Relaxed structures from a DFT study of Si on Al's site at the prismatic stacking fault on (11-20) in AlN (P63mc)

They can include metastable forms and reference structures, such as a clean host or a free molecule. Learned potentials proposed many of the starting structures, and made any amorphous part.

A guest at one site (Al119N120Si, charge +1), relaxed in r2SCAN:
240
Lattice="9.9579 0 0 0 10.7633 0 -2.4895 0 23.4933" pbc="T T T"
Al 0.014 0.896 0.72
N 3.092 0.897 0.721
Al 4.993 0.896 0.717
N 8.072 0.896 0.722
N 0.603 4.482 0.723
Al 2.503 4.484 0.717
N 5.582 4.483 0.721
Al 7.482 4.483 0.718
Al 0.014 6.277 0.718
N 3.092 6.278 0.72
Al 4.993 6.277 0.717
N 8.071 6.277 0.72
N 0.603 9.865 0.721
Al 2.503 9.866 0.716
N 5.582 9.865 0.72
Al 7.482 9.866 0.717
N 0.602 1.791 2.284
Al 2.502 1.793 2.271
N 5.581 1.791 2.277
Al 7.481 1.792 2.271
Al 0.012 3.585 2.273
N 3.091 3.586 2.276
Al 4.992 3.585 2.27
N 8.071 3.586 2.277
N 0.602 7.173 2.278
Al 2.502 7.174 2.27
N 5.581 7.173 2.275
Al 7.481 7.174 2.27
Al 0.013 8.967 2.269
N 3.091 8.969 2.275
Al 4.992 8.967 2.268
N 8.071 8.968 2.275
Al 0.012 0.893 3.832
N 3.088 0.897 3.835
Al 4.989 0.893 3.824
N 8.07 0.896 3.834
N 0.6 4.478 3.838
Al 2.501 4.484 3.824
N 5.58 4.48 3.831
Al 7.479 4.483 3.824
Al 0.011 6.273 3.825
N 3.09 6.277 3.829
Al 4.99 6.275 3.822
N 8.069 6.276 3.83
N 0.601 9.863 3.831
Al 2.501 9.865 3.821
N 5.579 9.863 3.829
Al 7.479 9.864 3.822
N 0.6 1.788 5.413
Al 2.502 1.797 5.38
N 5.576 1.787 5.39
Al 7.476 1.795 5.376
Al 0.007 3.583 5.385
N 3.088 3.589 5.387
Al 4.989 3.584 5.378
N 8.067 3.587 5.389
N 0.599 7.164 5.392
Al 2.5 7.173 5.376
N 5.578 7.169 5.386
Al 7.478 7.172 5.377
Al 0.009 8.958 5.369
N 3.088 8.969 5.384
Al 4.988 8.962 5.373
N 8.067 8.968 5.385
Al -0.001 0.867 6.931
Al 4.987 0.886 6.932
N 8.07 0.899 6.942
Al 2.499 4.489 6.931
N 5.576 4.472 6.941
Al 7.474 4.49 6.931
Al 0.009 6.261 6.937
N 3.083 6.283 6.939
Al 4.984 6.265 6.928
N 8.069 6.279 6.939
N 0.6 9.857 6.93
Al 2.499 9.873 6.922
N 5.571 9.858 6.936
Al 7.466 9.87 6.922
N 3.078 0.908 6.95
N 0.597 4.455 6.96
Al 2.51 1.813 8.502
N 5.606 1.778 8.497
Al 7.491 1.814 8.481
Al -0.001 3.571 8.52
N 3.088 3.586 8.491
Al 4.99 3.564 8.493
N 8.075 3.589 8.496
N 0.605 7.182 8.497
Al 2.5 7.194 8.489
N 5.58 7.168 8.484
Al 7.471 7.188 8.484
Al -0.005 8.947 8.456
Al 4.985 8.945 8.483
N 3.086 8.982 8.488
N 8.071 8.974 8.481
N 0.576 1.727 8.602
Si -0.001 0.852 10.014
Al 4.998 0.894 10.007
N 8.187 0.945 10.005
N 3.113 0.962 10.008
N 0.611 4.427 10.019
N 5.583 4.422 10.012
Al 2.507 4.494 10.013
Al 7.475 4.495 10.014
Al 0.009 6.276 10.011
N 3.097 6.345 10.01
Al 4.992 6.276 10.01
N 8.072 6.346 10.011
N 5.593 9.808 10.007
Al 7.478 9.83 10.011
N 0.571 9.907 9.966
Al 2.521 9.89 9.995
N 0.574 1.006 11.7
Al 2.517 0.909 11.795
Al 7.486 0.885 11.826
N 5.601 0.964 11.799
N 3.096 4.427 11.812
N 8.075 4.424 11.811
Al 0.012 4.503 11.818
Al 4.991 4.494 11.817
Al 2.504 6.281 11.815
N 5.585 6.346 11.811
Al 7.479 6.278 11.818
N 0.606 6.359 11.808
N 3.075 9.812 11.8
N 8.075 9.8 11.806
Al -0.003 9.856 11.819
Al 4.987 9.869 11.812
Al 0 1.838 13.312
N 3.085 1.785 13.319
Al 4.988 1.82 13.329
N 8.077 1.785 13.327
N 0.607 3.602 13.33
Al 2.499 3.576 13.335
N 5.582 3.597 13.336
Al 7.473 3.572 13.334
Al 0.006 7.2 13.337
N 3.093 7.173 13.336
Al 4.985 7.197 13.336
N 8.073 7.172 13.337
Al 7.468 8.944 13.342
N 0.605 8.993 13.325
Al 2.5 8.95 13.337
N 5.577 8.984 13.331
N 0.597 0.911 14.847
Al 2.498 0.889 14.887
N 5.575 0.909 14.877
Al 7.473 0.89 14.894
Al 0.007 4.5 14.894
N 3.088 4.479 14.885
Al 4.987 4.497 14.896
N 8.067 4.478 14.884
N 0.599 6.292 14.883
Al 2.498 6.272 14.896
N 5.577 6.289 14.885
Al 7.475 6.27 14.897
Al 0.003 9.882 14.893
N 3.086 9.862 14.881
Al 4.985 9.879 14.896
N 8.064 9.862 14.881
Al 0.012 1.8 16.431
N 3.087 1.792 16.43
Al 4.989 1.799 16.443
N 8.07 1.792 16.432
N 0.6 3.592 16.433
Al 2.5 3.588 16.445
N 5.579 3.592 16.438
Al 7.479 3.587 16.445
Al 0.01 7.181 16.446
N 3.089 7.176 16.438
Al 4.99 7.18 16.447
N 8.069 7.175 16.438
N 0.599 8.978 16.431
Al 2.501 8.969 16.445
N 5.578 8.975 16.436
Al 7.478 8.968 16.446
N 0.601 0.901 17.981
Al 2.502 0.897 17.995
N 5.58 0.9 17.99
Al 7.481 0.898 17.996
N -1.888 4.484 17.993
Al 0.012 4.487 17.997
N 3.091 4.485 17.993
Al 4.991 4.487 17.999
N 0.601 6.282 17.992
Al 2.502 6.279 17.999
N 5.58 6.281 17.994
Al 7.48 6.279 17.999
N -1.888 9.867 17.992
Al 0.012 9.87 17.996
N 3.091 9.867 17.992
Al 4.991 9.869 17.998
N -1.887 1.794 19.546
Al 0.014 1.795 19.546
N 3.091 1.794 19.545
N 0.603 3.589 19.546
N 5.582 3.589 19.548
N -1.887 7.176 19.549
N 3.092 7.176 19.548
N 0.602 8.972 19.545
N 5.581 8.971 19.547
Al 4.992 1.795 19.551
Al 2.503 3.588 19.551
Al 7.482 3.588 19.552
Al 0.013 7.177 19.551
Al 4.992 7.177 19.552
Al 2.503 8.97 19.551
Al 7.482 8.97 19.551
N 0.603 0.898 21.1
Al 2.503 0.897 21.103
N 5.582 0.898 21.103
Al 7.483 0.897 21.104
N -1.886 4.484 21.104
Al 0.014 4.485 21.104
N 3.093 4.484 21.103
Al 4.993 4.485 21.105
N 0.603 6.279 21.103
Al 2.503 6.278 21.104
N 5.582 6.279 21.104
Al 7.482 6.278 21.105
N -1.886 9.866 21.103
Al 0.014 9.867 21.103
N 3.093 9.866 21.103
Al 4.993 9.867 21.104
N -1.886 1.793 22.66
Al 0.014 1.793 22.656
N 3.093 1.793 22.658
Al 4.993 1.793 22.658
N 0.603 3.587 22.658
Al 2.503 3.587 22.657
N 5.582 3.587 22.659
Al 7.482 3.587 22.659
N -1.886 7.175 22.66
Al 0.014 7.175 22.657
N 3.093 7.175 22.659
Al 4.993 7.175 22.658
N 0.603 8.97 22.657
Al 2.504 8.969 22.656
N 5.582 8.969 22.658
Al 7.482 8.969 22.657

A guest at one site (Al119N120Si, charge +1), relaxed in r2SCAN:
240
Lattice="9.9579 0 0 0 10.7633 0 -2.4895 0 23.4933" pbc="T T T"
Al 0.012 0.897 0.717
N 3.091 0.897 0.722
Al 4.991 0.896 0.715
N 8.07 0.897 0.722
N 0.601 4.484 0.729
Al 2.502 4.485 0.717
N 5.58 4.484 0.722
Al 7.481 4.485 0.717
Al 0.012 6.278 0.718
N 3.091 6.279 0.722
Al 4.991 6.278 0.715
N 8.07 6.278 0.722
N 0.601 9.866 0.723
Al 2.502 9.866 0.715
N 5.58 9.866 0.72
Al 7.481 9.866 0.715
N 0.6 1.794 2.279
Al 2.5 1.794 2.269
N 5.579 1.794 2.276
Al 7.479 1.794 2.268
Al 0.011 3.588 2.277
N 3.087 3.589 2.281
Al 4.988 3.587 2.269
N 8.07 3.589 2.28
N 0.6 7.173 2.281
Al 2.5 7.177 2.268
N 5.579 7.175 2.276
Al 7.478 7.177 2.268
Al 0.01 8.968 2.27
N 3.089 8.97 2.276
Al 4.99 8.969 2.268
N 8.069 8.97 2.276
Al 0.008 0.892 3.82
N 3.087 0.899 3.831
Al 4.987 0.895 3.82
N 8.067 0.899 3.831
Al 2.501 4.49 3.825
N 5.575 4.484 3.833
Al 7.474 4.489 3.82
Al 0.006 6.28 3.828
N 3.087 6.282 3.831
Al 4.987 6.28 3.822
N 8.066 6.281 3.832
N 0.598 9.862 3.834
Al 2.499 9.867 3.822
N 5.577 9.865 3.829
Al 7.477 9.867 3.822
N 0.598 4.485 3.854
N 0.599 1.795 5.385
Al 2.5 1.797 5.374
N 5.571 1.794 5.384
Al 7.468 1.795 5.372
Al -0.002 3.57 5.377
N 3.078 3.596 5.395
Al 4.987 3.587 5.378
N 8.067 3.591 5.388
N 0.597 7.162 5.401
Al 2.5 7.179 5.377
N 5.574 7.173 5.387
Al 7.473 7.182 5.375
Al 0.009 8.97 5.383
N 3.083 8.973 5.387
Al 4.985 8.969 5.376
N 8.067 8.973 5.387
Al -0.004 0.899 6.914
N 3.076 0.914 6.944
Al 4.983 0.891 6.929
N 8.066 0.912 6.935
Al 2.51 4.491 6.941
N 5.591 4.475 6.943
Al 7.481 4.506 6.914
Al -0.004 6.285 6.949
N 3.076 6.279 6.937
Al 4.984 6.271 6.93
N 8.066 6.287 6.94
N 0.596 9.881 6.942
Al 2.496 9.879 6.931
N 5.572 9.865 6.934
Al 7.469 9.877 6.928
N 0.564 4.426 7.032
Al 2.511 1.832 8.488
N 5.596 1.797 8.482
Al 7.481 1.803 8.487
N 0.57 1.903 8.486
Si 0.001 3.579 8.494
N 3.104 3.601 8.483
Al 4.989 3.568 8.487
N 8.18 3.598 8.485
N 0.604 7.178 8.49
Al 2.499 7.204 8.49
N 5.578 7.17 8.483
Al 7.466 7.206 8.49
Al 0.002 8.965 8.488
N 3.092 8.981 8.484
Al 4.984 8.954 8.488
N 8.07 8.983 8.484
N 0.576 4.392 9.923
Al 0.006 0.918 10.027
Al 4.993 0.9 10.012
N 3.088 0.973 10.004
N 8.078 0.975 10.011
N 5.607 4.416 9.997
Al 2.519 4.491 9.999
Al 7.491 4.493 10.018
Al -0.004 6.297 10.004
N 3.094 6.331 10.001
Al 4.996 6.275 10.007
N 8.07 6.338 10.005
N 0.606 9.842 9.991
N 5.584 9.813 10.004
Al 2.505 9.88 10.006
Al 7.479 9.875 10.011
Al 2.506 0.897 11.82
Al 7.478 0.895 11.822
N 0.609 0.973 11.811
N 5.583 0.964 11.809
N 3.088 4.405 11.793
N 8.079 4.412 11.804
Al 0.004 4.47 11.811
Al 4.995 4.476 11.81
N 0.612 6.301 11.783
Al 2.513 6.266 11.812
N 5.58 6.331 11.806
Al 7.475 6.273 11.818
N 3.095 9.807 11.803
N 8.077 9.807 11.805
Al 0.015 9.879 11.812
Al 4.992 9.871 11.814
Al 0.007 1.813 13.343
N 3.097 1.783 13.339
Al 4.988 1.813 13.34
N 8.074 1.783 13.339
N 0.606 3.593 13.328
Al 2.499 3.56 13.335
N 5.584 3.595 13.333
Al 7.476 3.561 13.338
Al 0.014 7.183 13.32
N 3.093 7.161 13.328
Al 4.987 7.194 13.334
N 8.079 7.161 13.327
Al 2.5 8.946 13.329
Al 7.48 8.946 13.331
N 0.607 8.967 13.319
N 5.586 8.974 13.33
N 0.601 0.897 14.885
Al 2.5 0.882 14.896
N 5.58 0.901 14.886
Al 7.478 0.882 14.897
Al 0.009 4.492 14.892
N 3.089 4.474 14.881
Al 4.989 4.493 14.894
N 8.069 4.474 14.883
N 0.6 6.283 14.875
Al 2.499 6.266 14.893
N 5.58 6.285 14.882
Al 7.479 6.267 14.893
Al 0.01 9.867 14.889
N 3.089 9.852 14.881
Al 4.989 9.872 14.893
N 8.07 9.853 14.882
Al 0.013 1.791 16.445
N 3.091 1.788 16.439
Al 4.992 1.793 16.446
N 8.071 1.788 16.439
N 0.602 3.587 16.435
Al 2.503 3.582 16.443
N 5.581 3.588 16.437
Al 7.481 3.582 16.445
Al 0.013 7.174 16.44
N 3.092 7.169 16.436
Al 4.992 7.175 16.444
N 8.071 7.169 16.436
N 0.602 8.968 16.434
Al 2.503 8.963 16.443
N 5.581 8.969 16.437
Al 7.482 8.963 16.443
N 0.603 0.895 17.995
Al 2.503 0.893 17.998
N 5.582 0.896 17.995
Al 7.482 0.893 17.999
N -1.886 4.481 17.994
Al 0.014 4.482 17.996
N 3.092 4.48 17.993
Al 4.993 4.483 17.997
N 0.603 6.277 17.991
Al 2.503 6.275 17.996
N 5.582 6.277 17.994
Al 7.482 6.275 17.997
N -1.886 9.862 17.993
Al 0.014 9.864 17.995
N 3.092 9.862 17.993
Al 4.993 9.865 17.997
N 3.093 1.791 19.549
N 0.603 3.586 19.549
N 5.582 3.586 19.55
N -1.886 7.172 19.549
Al 0.014 7.173 19.549
N 3.093 7.172 19.548
N 0.603 8.967 19.548
Al 2.504 8.967 19.549
N 5.583 8.968 19.549
N -1.886 1.791 19.55
Al 0.014 1.792 19.551
Al 4.993 1.792 19.551
Al 2.504 3.585 19.55
Al 7.483 3.585 19.552
Al 4.993 7.174 19.55
Al 7.483 8.967 19.55
N 0.603 0.896 21.105
Al 2.503 0.895 21.103
N 5.582 0.896 21.105
Al 7.482 0.895 21.104
N -1.886 4.483 21.107
Al 0.014 4.483 21.103
N 3.093 4.483 21.104
Al 4.993 4.483 21.104
N 0.603 6.277 21.104
Al 2.503 6.277 21.103
N 5.582 6.277 21.105
Al 7.483 6.277 21.104
N -1.886 9.864 21.105
Al 0.014 9.865 21.102
N 3.093 9.864 21.104
Al 4.993 9.865 21.103
N -1.887 1.793 22.661
Al 0.013 1.793 22.656
N 3.092 1.793 22.659
Al 4.992 1.793 22.656
N 0.602 3.587 22.661
Al 2.503 3.587 22.656
N 5.582 3.587 22.661
Al 7.482 3.587 22.659
N -1.887 7.174 22.661
Al 0.013 7.175 22.655
N 3.092 7.174 22.659
Al 4.992 7.175 22.656
N 0.603 8.969 22.659
Al 2.503 8.968 22.655
N 5.582 8.969 22.66
Al 7.482 8.968 22.657

A guest at one site (Al119N120Si, charge +1), relaxed in r2SCAN:
240
Lattice="9.9579 0 0 0 10.7633 0 -2.4895 0 23.4933" pbc="T T T"
Al 0.011 0.896 0.721
N 3.087 0.897 0.726
Al 4.988 0.895 0.715
N 8.07 0.897 0.725
N 0.6 4.482 0.726
Al 2.5 4.485 0.714
N 5.579 4.483 0.721
Al 7.478 4.485 0.714
Al 0.01 6.276 0.715
N 3.089 6.278 0.721
Al 4.989 6.277 0.714
N 8.069 6.278 0.722
N 0.6 9.866 0.724
Al 2.5 9.865 0.714
N 5.579 9.866 0.721
Al 7.478 9.866 0.714
N 0.598 1.793 2.299
Al 2.501 1.797 2.27
N 5.575 1.792 2.279
Al 7.474 1.796 2.265
Al 0.006 3.588 2.271
N 3.087 3.588 2.276
Al 4.987 3.588 2.267
N 8.066 3.587 2.278
N 0.598 7.17 2.28
Al 2.499 7.173 2.268
N 5.577 7.173 2.276
Al 7.477 7.173 2.267
Al 0.008 8.963 2.264
N 3.087 8.969 2.277
Al 4.987 8.966 2.265
N 8.067 8.969 2.276
Al -0.002 0.877 3.82
N 3.079 0.901 3.838
Al 4.987 0.895 3.823
N 8.067 0.895 3.831
N 0.597 4.47 3.843
Al 2.499 4.484 3.822
N 5.573 4.482 3.831
Al 7.473 4.488 3.82
Al 0.009 6.278 3.828
N 3.082 6.279 3.831
Al 4.984 6.278 3.822
N 8.067 6.279 3.83
N 0.599 9.865 3.828
Al 2.5 9.865 3.819
N 5.571 9.866 3.828
Al 7.468 9.864 3.817
Al 2.512 1.789 5.387
N 5.592 1.786 5.39
Al 7.483 1.804 5.361
Al -0.003 3.596 5.392
N 3.077 3.579 5.383
Al 4.986 3.584 5.377
N 8.066 3.588 5.385
N 0.596 7.192 5.392
Al 2.498 7.179 5.379
N 5.572 7.177 5.381
Al 7.471 7.176 5.375
Al -0.003 8.975 5.36
N 3.077 8.979 5.39
Al 4.986 8.969 5.376
N 8.066 8.976 5.381
N 0.563 1.736 5.475
Si -0.007 0.888 6.927
N 3.098 0.904 6.931
Al 4.989 0.887 6.929
N 8.171 0.903 6.93
N 0.597 4.481 6.931
Al 2.498 4.498 6.928
N 5.569 4.477 6.93
Al 7.464 4.499 6.928
Al 0 6.276 6.929
N 3.084 6.286 6.931
Al 4.982 6.271 6.929
N 8.061 6.287 6.931
Al 2.509 9.89 6.929
N 5.59 9.868 6.931
Al 7.48 9.858 6.929
N 0.561 9.97 6.93
N 0.571 1.734 8.379
Al 2.511 1.811 8.472
N 5.598 1.78 8.472
Al 7.482 1.825 8.504
Al -0.003 3.576 8.471
N 3.087 3.587 8.476
Al 4.986 3.566 8.486
N 8.073 3.595 8.475
N 0.603 7.183 8.472
Al 2.498 7.196 8.486
N 5.579 7.17 8.48
Al 7.471 7.193 8.49
Al 4.985 8.949 8.488
Al -0.004 8.954 8.506
N 3.084 8.984 8.472
N 8.073 8.981 8.481
Al 0.01 0.881 10.007
Al 4.991 0.895 10.009
N 3.084 0.966 9.996
N 8.083 0.958 10.001
N 0.609 4.393 9.998
N 5.585 4.418 10.003
Al 2.508 4.481 10.012
Al 7.48 4.488 10.012
Al 0.016 6.27 10.005
N 3.093 6.337 10.001
Al 4.991 6.274 10.01
N 8.079 6.338 10.002
N 0.61 9.811 10.002
N 5.581 9.807 10.004
Al 2.507 9.87 10.013
Al 7.475 9.867 10.015
Al 2.504 0.899 11.816
Al 7.483 0.896 11.818
N 0.607 0.97 11.796
N 5.587 0.964 11.804
N 3.099 4.418 11.807
N 8.076 4.418 11.806
Al 0.014 4.48 11.814
Al 4.996 4.486 11.816
N 0.609 6.333 11.799
Al 2.506 6.272 11.814
N 5.588 6.34 11.805
Al 7.485 6.274 11.815
N 3.097 9.809 11.806
N 8.076 9.805 11.806
Al 0.014 9.871 11.819
Al 4.994 9.871 11.818
Al 0.01 1.817 13.334
N 3.097 1.785 13.335
Al 4.99 1.817 13.336
N 8.077 1.785 13.335
N 0.609 3.596 13.335
Al 2.501 3.567 13.336
N 5.587 3.597 13.336
Al 7.479 3.566 13.336
Al 0.012 7.193 13.329
N 3.097 7.167 13.332
Al 4.99 7.196 13.333
N 8.078 7.166 13.333
Al 2.502 8.948 13.334
Al 7.479 8.947 13.335
N 0.609 8.977 13.331
N 5.587 8.979 13.334
N 0.601 0.904 14.882
Al 2.501 0.886 14.894
N 5.58 0.905 14.885
Al 7.479 0.886 14.895
Al 0.011 4.495 14.894
N 3.091 4.477 14.886
Al 4.99 4.495 14.895
N 8.07 4.476 14.886
N 0.602 6.287 14.882
Al 2.501 6.269 14.893
N 5.581 6.287 14.884
Al 7.48 6.269 14.893
Al 0.011 9.874 14.893
N 3.091 9.857 14.884
Al 4.99 9.876 14.894
N 8.07 9.857 14.885
Al 0.014 1.796 16.443
N 3.092 1.79 16.439
Al 4.993 1.796 16.444
N 8.071 1.79 16.44
N 0.603 3.59 16.439
Al 2.503 3.585 16.444
N 5.582 3.59 16.44
Al 7.482 3.585 16.444
Al 0.014 7.177 16.442
N 3.092 7.172 16.439
Al 4.993 7.178 16.443
N 8.071 7.172 16.439
N 0.603 8.972 16.439
Al 2.503 8.966 16.443
N 5.582 8.972 16.44
Al 7.482 8.966 16.444
N 0.603 0.898 17.995
Al 2.503 0.895 17.997
N 5.582 0.898 17.996
Al 7.482 0.895 17.998
N -1.886 4.483 17.997
Al 0.014 4.485 17.996
N 3.093 4.483 17.996
Al 4.993 4.485 17.997
N 0.603 6.279 17.995
Al 2.503 6.277 17.996
N 5.582 6.279 17.996
Al 7.482 6.277 17.997
N -1.886 9.865 17.996
Al 0.014 9.867 17.996
N 3.093 9.865 17.995
Al 4.993 9.867 17.997
Al 0.014 1.794 19.55
Al 2.503 3.587 19.549
Al 0.014 7.175 19.549
Al 4.993 7.175 19.549
Al 2.503 8.968 19.549
Al 7.482 8.969 19.55
N -1.886 1.793 19.553
N 3.093 1.793 19.551
Al 4.993 1.794 19.55
N 0.603 3.588 19.551
N 5.582 3.588 19.551
Al 7.482 3.587 19.55
N -1.886 7.175 19.551
N 3.093 7.174 19.55
N 0.603 8.969 19.55
N 5.582 8.97 19.551
N 0.602 0.897 21.107
Al 2.503 0.896 21.102
N 5.582 0.897 21.107
Al 7.482 0.896 21.105
N -1.887 4.483 21.108
Al 0.013 4.484 21.102
N 3.092 4.484 21.106
Al 4.992 4.484 21.102
N 0.602 6.278 21.105
Al 2.503 6.278 21.101
N 5.582 6.278 21.106
Al 7.482 6.278 21.103
N -1.887 9.866 21.107
Al 0.013 9.866 21.102
N 3.092 9.866 21.105
Al 4.992 9.866 21.102
N -1.888 1.793 22.668
Al 0.012 1.794 22.656
N 3.091 1.793 22.662
Al 4.991 1.794 22.656
N 0.601 3.587 22.661
Al 2.501 3.587 22.655
N 5.58 3.587 22.661
Al 7.48 3.587 22.657
N -1.888 7.175 22.662
Al 0.012 7.175 22.654
N 3.091 7.175 22.66
Al 4.991 7.175 22.654
N 0.601 8.969 22.661
Al 2.502 8.968 22.654
N 5.581 8.969 22.661
Al 7.48 8.969 22.655

A guest at one site (Al119N120Si, charge +1), relaxed in r2SCAN:
240
Lattice="9.9579 0 0 0 10.7633 0 -2.4895 0 23.4933" pbc="T T T"
Al 0.009 0.89 0.712
N 3.087 0.896 0.724
Al 4.988 0.894 0.712
N 8.067 0.896 0.724
N 0.599 4.484 0.746
Al 2.501 4.487 0.717
N 5.576 4.483 0.726
Al 7.475 4.486 0.713
Al 0.006 6.279 0.719
N 3.088 6.279 0.723
Al 4.988 6.279 0.715
N 8.066 6.278 0.725
N 0.599 9.861 0.727
Al 2.499 9.864 0.715
N 5.577 9.864 0.723
Al 7.477 9.864 0.715
N 0.6 1.794 2.276
Al 2.501 1.792 2.266
N 5.571 1.794 2.275
Al 7.468 1.791 2.264
Al -0.002 3.569 2.268
N 3.079 3.591 2.286
Al 4.987 3.587 2.27
N 8.068 3.586 2.279
N 0.597 7.161 2.291
Al 2.5 7.174 2.269
N 5.574 7.173 2.278
Al 7.473 7.178 2.267
Al 0.009 8.969 2.275
N 3.083 8.969 2.279
Al 4.985 8.969 2.269
N 8.068 8.969 2.278
Al -0.002 0.904 3.807
N 3.078 0.905 3.835
Al 4.986 0.898 3.824
N 8.067 0.902 3.827
Al 2.512 4.478 3.836
N 5.592 4.479 3.835
Al 7.483 4.494 3.809
Al -0.003 6.289 3.839
N 3.078 6.268 3.829
Al 4.986 6.277 3.825
N 8.067 6.277 3.83
N 0.596 9.885 3.837
Al 2.499 9.868 3.826
N 5.573 9.87 3.827
Al 7.471 9.865 3.823
N 0.564 4.429 3.923
Al 2.512 1.811 5.378
N 5.591 1.802 5.38
Al 7.483 1.779 5.378
N 0.563 1.903 5.38
Si -0.004 3.587 5.379
N 3.099 3.591 5.38
Al 4.991 3.586 5.378
N 8.172 3.59 5.38
N 0.598 7.177 5.38
Al 2.5 7.181 5.378
N 5.57 7.173 5.38
Al 7.467 7.183 5.378
Al 0.002 8.975 5.378
N 3.084 8.971 5.38
Al 4.984 8.97 5.378
N 8.062 8.973 5.38
N 0.564 4.424 6.834
Al -0.004 0.897 6.948
N 3.077 0.913 6.922
Al 4.985 0.89 6.931
N 8.067 0.909 6.93
Al 2.511 4.488 6.919
N 5.593 4.472 6.921
Al 7.482 4.503 6.946
Al -0.004 6.281 6.915
N 3.078 6.275 6.928
Al 4.985 6.268 6.93
N 8.066 6.284 6.926
N 0.596 9.879 6.92
Al 2.497 9.878 6.928
N 5.573 9.863 6.929
Al 7.47 9.875 6.932
N 0.607 1.786 8.48
Al 2.501 1.814 8.493
N 5.579 1.785 8.479
Al 7.468 1.812 8.496
Al -0.002 3.549 8.494
N 3.087 3.601 8.468
Al 4.987 3.566 8.488
N 8.075 3.595 8.476
N 0.605 7.156 8.462
Al 2.5 7.197 8.489
N 5.582 7.166 8.475
Al 7.473 7.2 8.492
Al 0.009 8.949 8.483
Al 4.985 8.949 8.489
N 3.091 8.978 8.475
N 8.076 8.978 8.476
Al 0.016 0.887 10.015
Al 4.995 0.89 10.014
N 3.099 0.958 10.005
N 8.079 0.958 10.005
N 0.611 4.433 9.979
N 5.586 4.422 10.001
Al 2.509 4.494 10.007
Al 7.481 4.49 10.013
Al 0.013 6.282 10.008
N 3.099 6.344 10.004
Al 4.996 6.278 10.012
N 8.076 6.342 10.003
N 0.61 9.797 10.002
N 5.588 9.801 10.005
Al 2.507 9.866 10.012
Al 7.485 9.866 10.012
Al 2.508 0.891 11.817
Al 7.486 0.891 11.818
N 0.611 0.956 11.808
N 5.59 0.958 11.809
N 3.097 4.419 11.804
N 8.081 4.419 11.805
Al 0.019 4.487 11.808
Al 4.995 4.486 11.815
N 0.61 6.339 11.803
Al 2.508 6.276 11.816
N 5.59 6.339 11.809
Al 7.486 6.275 11.817
N 3.101 9.801 11.808
N 8.08 9.8 11.808
Al 0.018 9.864 11.817
Al 4.997 9.866 11.817
Al 0.013 1.813 13.334
N 3.099 1.783 13.336
Al 4.992 1.814 13.335
N 8.079 1.783 13.337
N 0.609 3.596 13.33
Al 2.502 3.564 13.333
N 5.589 3.596 13.335
Al 7.482 3.564 13.333
Al 0.013 7.194 13.334
N 3.099 7.164 13.337
Al 4.992 7.195 13.336
N 8.079 7.164 13.337
Al 2.503 8.946 13.335
Al 7.482 8.946 13.336
N 0.61 8.975 13.337
N 5.589 8.976 13.338
N 0.603 0.903 14.886
Al 2.502 0.885 14.894
N 5.582 0.904 14.888
Al 7.481 0.885 14.894
Al 0.012 4.492 14.891
N 3.092 4.474 14.886
Al 4.991 4.493 14.893
N 8.071 4.474 14.886
N 0.603 6.284 14.886
Al 2.502 6.266 14.894
N 5.582 6.285 14.888
Al 7.481 6.266 14.894
Al 0.012 9.874 14.894
N 3.093 9.857 14.887
Al 4.991 9.875 14.894
N 8.072 9.856 14.888
Al 0.014 1.795 16.443
N 3.093 1.789 16.442
Al 4.993 1.795 16.444
N 8.072 1.789 16.442
N 0.603 3.589 16.44
Al 2.504 3.583 16.443
N 5.583 3.589 16.442
Al 7.483 3.584 16.444
Al 0.015 7.176 16.443
N 3.093 7.171 16.441
Al 4.993 7.176 16.444
N 8.072 7.171 16.442
N 0.604 8.97 16.441
Al 2.504 8.965 16.444
N 5.583 8.971 16.442
Al 7.483 8.965 16.444
N 0.603 0.897 17.998
Al 2.504 0.894 17.996
N 5.583 0.897 17.998
Al 7.483 0.894 17.997
N -1.886 4.482 18
Al 0.014 4.484 17.996
N 3.093 4.482 17.998
Al 4.993 4.484 17.997
N 0.603 6.278 17.998
Al 2.504 6.276 17.996
N 5.583 6.278 17.998
Al 7.483 6.276 17.997
N -1.886 9.864 17.999
Al 0.014 9.866 17.996
N 3.093 9.864 17.998
Al 4.993 9.866 17.997
Al 0.014 1.793 19.549
Al 4.992 1.793 19.549
Al 2.503 3.586 19.549
Al 0.014 7.174 19.549
Al 4.992 7.174 19.549
Al 2.503 8.967 19.549
N -1.886 1.792 19.554
N 3.092 1.792 19.552
N 0.603 3.587 19.554
N 5.582 3.587 19.554
Al 7.482 3.586 19.552
N -1.887 7.173 19.554
N 3.092 7.173 19.553
N 0.603 8.968 19.553
N 5.582 8.968 19.553
Al 7.482 8.967 19.55
N 0.602 0.896 21.108
Al 2.502 0.895 21.101
N 5.581 0.896 21.108
Al 7.481 0.895 21.102
N -1.888 4.483 21.115
Al 0.013 4.484 21.103
N 3.091 4.483 21.109
Al 4.992 4.484 21.103
N 0.602 6.277 21.108
Al 2.502 6.277 21.102
N 5.581 6.277 21.108
Al 7.481 6.277 21.104
N -1.888 9.865 21.109
Al 0.013 9.865 21.102
N 3.091 9.865 21.107
Al 4.991 9.865 21.102
N -1.889 1.793 22.665
Al 0.011 1.792 22.655
N 3.09 1.793 22.662
Al 4.989 1.793 22.654
N 0.598 3.587 22.666
Al 2.499 3.586 22.655
N 5.581 3.587 22.666
Al 7.48 3.586 22.662
N -1.889 7.172 22.667
Al 0.011 7.175 22.655
N 3.09 7.174 22.662
Al 4.989 7.175 22.654
N 0.6 8.968 22.662
Al 2.5 8.968 22.654
N 5.58 8.968 22.662
Al 7.479 8.967 22.656
